Relaxed structures: P63/mmc Hf(0001) on Pnma Pd3B(010)

6 cells of Hf(0001) on 2 of Pd3B(010), with [1-100] along [100]; the film is strained by +1.6% and −0.7% in the plane and −0.2% along its normal. The learned potential PET-MAD placed the film on the substrate, for up to three pairs of terminations. DFT then relaxed up to 6 Å on each side of the interface, with the rest of the substrate held and the rest of the film rigid, and the same atoms of each slab alone.

The interface (B16Hf30Pd48), relaxed in r2SCAN+rVV10:
94
Lattice="0 5.4737 0 -9.7034 0 0 0 0 40.32" pbc="T T F"
Pd -8.872 1.691 7.179
Pd -4.02 1.691 7.179
Pd -8.124 4.426 7.181
Pd -3.272 4.426 7.181
Pd -6.482 2.488 8.408
Pd -1.63 2.488 8.408
Pd -5.657 5.225 8.413
Pd -0.805 5.225 8.413
B -7.61 0.587 8.484
B -2.758 0.587 8.484
B -9.379 3.324 8.488
B -4.527 3.324 8.488
Pd -8.839 1.747 9.853
Pd -3.987 1.747 9.853
Pd -8.146 4.485 9.855
Pd -3.294 4.485 9.855
Pd -6.415 0.953 10.883
Pd -1.563 0.953 10.883
Pd -5.717 3.689 10.884
Pd -0.866 3.689 10.884
Pd -8.941 0.208 12.252
Pd -4.09 0.208 12.252
B -5.167 2.125 12.252
B -0.315 2.125 12.252
Pd -8.039 2.945 12.252
Pd -3.188 2.945 12.252
B -6.963 4.862 12.252
B -2.111 4.862 12.252
Pd -6.431 0.985 13.612
Pd -1.579 0.985 13.612
Pd -5.698 3.722 13.612
Pd -0.847 3.722 13.612
Pd -8.857 1.752 14.696
Pd -4.005 1.752 14.696
Pd -8.124 4.489 14.696
Pd -3.272 4.489 14.696
B -7.593 0.612 16.056
B -2.741 0.612 16.056
Pd -6.516 2.529 16.056
Pd -1.664 2.529 16.056
B -9.388 3.348 16.056
B -4.537 3.348 16.056
Pd -5.614 5.266 16.056
Pd -0.762 5.266 16.056
Pd -8.838 1.818 17.449
Pd -3.971 1.8 17.444
Pd -8.159 4.537 17.444
Pd -3.292 4.555 17.449
Pd -6.367 0.88 18.529
Pd -5.763 3.617 18.529
Pd -1.582 1.047 18.555
Pd -0.845 3.784 18.555
B -4.775 1.879 19.381
B -9.639 2.151 19.383
B -7.356 4.616 19.38
B -2.492 4.888 19.383
Pd -8.596 0.597 20.195
Pd -3.534 3.334 20.196
Pd -3.658 0.606 20.81
Pd -8.473 3.344 20.81
Pd -6.046 2.071 21.09
Pd -1.27 2.184 21.123
Pd -6.086 4.807 21.09
Pd -1.158 4.921 21.123
Hf -8.476 0.747 22.937
Hf -3.658 3.484 22.937
Hf -5.245 0.75 23.241
Hf -2.052 0.755 23.237
Hf -6.888 3.487 23.241
Hf -0.378 3.492 23.237
Hf -6.936 1.604 25.603
Hf -0.341 1.603 25.591
Hf -3.648 1.716 25.595
Hf -5.197 4.341 25.603
Hf -2.089 4.34 25.591
Hf -8.485 4.453 25.595
Hf -8.493 0.76 28.1
Hf -5.258 0.76 28.1
Hf -2.024 0.76 28.1
Hf -6.876 3.497 28.1
Hf -3.641 3.497 28.1
Hf -0.407 3.497 28.1
Hf -6.876 1.635 30.659
Hf -3.642 1.635 30.659
Hf -0.407 1.635 30.659
Hf -8.493 4.372 30.659
Hf -5.259 4.372 30.659
Hf -2.024 4.372 30.659
Hf -8.496 0.752 33.072
Hf -5.262 0.752 33.072
Hf -2.027 0.752 33.072
Hf -6.879 3.489 33.072
Hf -3.644 3.489 33.072
Hf -0.41 3.489 33.072

The strained slab of P63/mmc Hf(0001) alone (Hf30), relaxed in r2SCAN+rVV10:
30
Lattice="0 5.4737 0 -9.7034 0 0 0 0 23.04" pbc="T T F"
Hf -8.494 0.692 6.616
Hf -5.26 0.692 6.617
Hf -2.025 0.692 6.618
Hf -6.877 3.425 6.616
Hf -3.643 3.424 6.616
Hf -0.407 3.425 6.616
Hf -6.877 1.561 8.973
Hf -3.643 1.562 8.975
Hf -0.407 1.562 8.974
Hf -8.494 4.299 8.973
Hf -5.259 4.298 8.972
Hf -2.025 4.298 8.972
Hf -8.494 0.686 11.521
Hf -5.259 0.686 11.521
Hf -2.025 0.686 11.521
Hf -6.876 3.423 11.521
Hf -3.642 3.423 11.521
Hf -0.407 3.423 11.521
Hf -6.877 1.562 14.079
Hf -3.642 1.562 14.079
Hf -0.408 1.562 14.079
Hf -8.494 4.299 14.079
Hf -5.26 4.299 14.079
Hf -2.025 4.299 14.079
Hf -8.497 0.678 16.492
Hf -5.263 0.678 16.492
Hf -2.028 0.678 16.492
Hf -6.88 3.415 16.492
Hf -3.645 3.415 16.492
Hf -0.411 3.415 16.492
